Relaxed crystal structures

In(OH)3 (R3c), relaxed in r2SCAN:
{"group": "R3c", "cell": {"a": 5.581, "c": 14.446}, "sites": [["In", "6a", 0, 0, 0], ["O", "18b", 0.645, 0.0004, 0.2513], ["H", "18b", 0.6888, 0.8981, 0.296]]}

In(OH)2F (Cc), relaxed in r2SCAN:
{"group": "Cc", "cell": {"a": 8.547, "b": 5.426, "c": 5.556, "beta": 115.22}, "sites": [["In", "4a", 0, 0.2465, 0], ["O", "4a", 0.0767, 0.099, 0.7076], ["F", "4a", 0.2458, 0.386, 0.2609], ["O", "4a", 0.4263, 0.0947, 0.7917], ["H", "4a", 0.028, 0.2187, 0.5595], ["H", "4a", 0.3048, 0.122, 0.7565]]}

In(SO4)(OH) (Cc), relaxed in r2SCAN:
{"group": "Cc", "cell": {"a": 7.154, "b": 8.163, "c": 7.589, "beta": 117.86}, "sites": [["In", "4a", 0, 0.4969, 0], ["S", "4a", 0.0015, 0.1609, 0.2516], ["O", "4a", 0.1693, 0.0595, 0.4057], ["O", "4a", 0.8364, 0.0541, 0.1058], ["O", "4a", 0.0946, 0.2634, 0.1526], ["O", "4a", 0.904, 0.2668, 0.3472], ["O", "4a", 0.013, 0.6061, 0.2546], ["H", "4a", 0.1229, 0.6891, 0.3007]]}

In(SeO4)(OH) (Cc), relaxed in r2SCAN:
{"group": "Cc", "cell": {"a": 7.192, "b": 8.673, "c": 7.673, "beta": 116.83}, "sites": [["In", "4a", 0, 0.4999, 0], ["Se", "4a", 0.0019, 0.1714, 0.2487], ["O", "4a", 0.1785, 0.0639, 0.4193], ["O", "4a", 0.825, 0.0619, 0.0827], ["O", "4a", 0.1122, 0.2797, 0.1461], ["O", "4a", 0.8869, 0.28, 0.3499], ["O", "4a", 0.0099, 0.5965, 0.2541], ["H", "4a", 0.0988, 0.6868, 0.2925]]}

RbIn(OH)4 (I-4), relaxed in r2SCAN:
{"group": "I-4", "cell": {"a": 7.508, "c": 4.567}, "sites": [["In", "2a", 0, 0, 0], ["Rb", "2d", 0, 0.5, 0.75], ["O", "8g", 0.0309, 0.2376, 0.2179], ["H", "8g", 0.9146, 0.2931, 0.249]]}

RbAl(OH)4 (I-4), relaxed in r2SCAN:
{"group": "I-4", "cell": {"a": 6.419, "c": 5.946}, "sites": [["Al", "2a", 0, 0, 0], ["Rb", "2d", 0, 0.5, 0.75], ["O", "8g", 0.0567, 0.224, 0.158], ["H", "8g", 0.9376, 0.2832, 0.2381]]}

In(OH)2F (Cc), relaxed in r2SCAN:
{"group": "Cc", "cell": {"a": 9.469, "b": 5.572, "c": 5.702, "beta": 122.12}, "sites": [["In", "4a", 0, 0.2391, 0], ["O", "4a", 0.0536, 0.0928, 0.7127], ["O", "4a", 0.2453, 0.3798, 0.2552], ["F", "4a", 0.4482, 0.0827, 0.7823], ["H", "4a", 0.0215, 0.213, 0.5695], ["H", "4a", 0.2509, 0.4933, 0.1311]]}

In(OH)3 (Cc), relaxed in r2SCAN:
{"group": "Cc", "cell": {"a": 8.965, "b": 5.551, "c": 5.56, "beta": 117.84}, "sites": [["In", "4a", 0, 0.2422, 0], ["O", "4a", 0.0765, 0.1024, 0.7097], ["O", "4a", 0.2471, 0.3912, 0.2535], ["O", "4a", 0.4291, 0.0892, 0.7857], ["H", "4a", 0.0266, 0.2186, 0.5576], ["H", "4a", 0.2345, 0.5001, 0.3792], ["H", "4a", 0.3108, 0.1123, 0.7388]]}

In(SeO4)(OH) (P-1), relaxed in r2SCAN:
{"group": "P-1", "cell": {"a": 5.604, "b": 5.656, "c": 7.676, "alpha": 107.94, "beta": 105.09, "gamma": 100.88}, "sites": [["In", "1e", 0.5, 0.5, 0], ["In", "1h", 0.5, 0.5, 0.5], ["Se", "2i", 0.8281, 0.17, 0.2375], ["O", "2i", 0.1093, 0.2387, 0.4041], ["O", "2i", 0.7602, 0.8812, 0.0692], ["O", "2i", 0.8294, 0.3873, 0.1369], ["O", "2i", 0.604, 0.164, 0.343], ["O", "2i", 0.4269, 0.6157, 0.2627], ["H", "2i", 0.4237, 0.7948, 0.3007]]}

CsIn(SeO3)2 (R-3m), relaxed in r2SCAN:
{"group": "R-3m", "cell": {"a": 5.666, "c": 19.725}, "sites": [["Cs", "3a", 0, 0, 0], ["In", "3b", 0, 0, 0.5], ["Se", "6c", 0, 0, 0.1939], ["O", "18h", 0.1553, 0.8447, 0.2326]]}
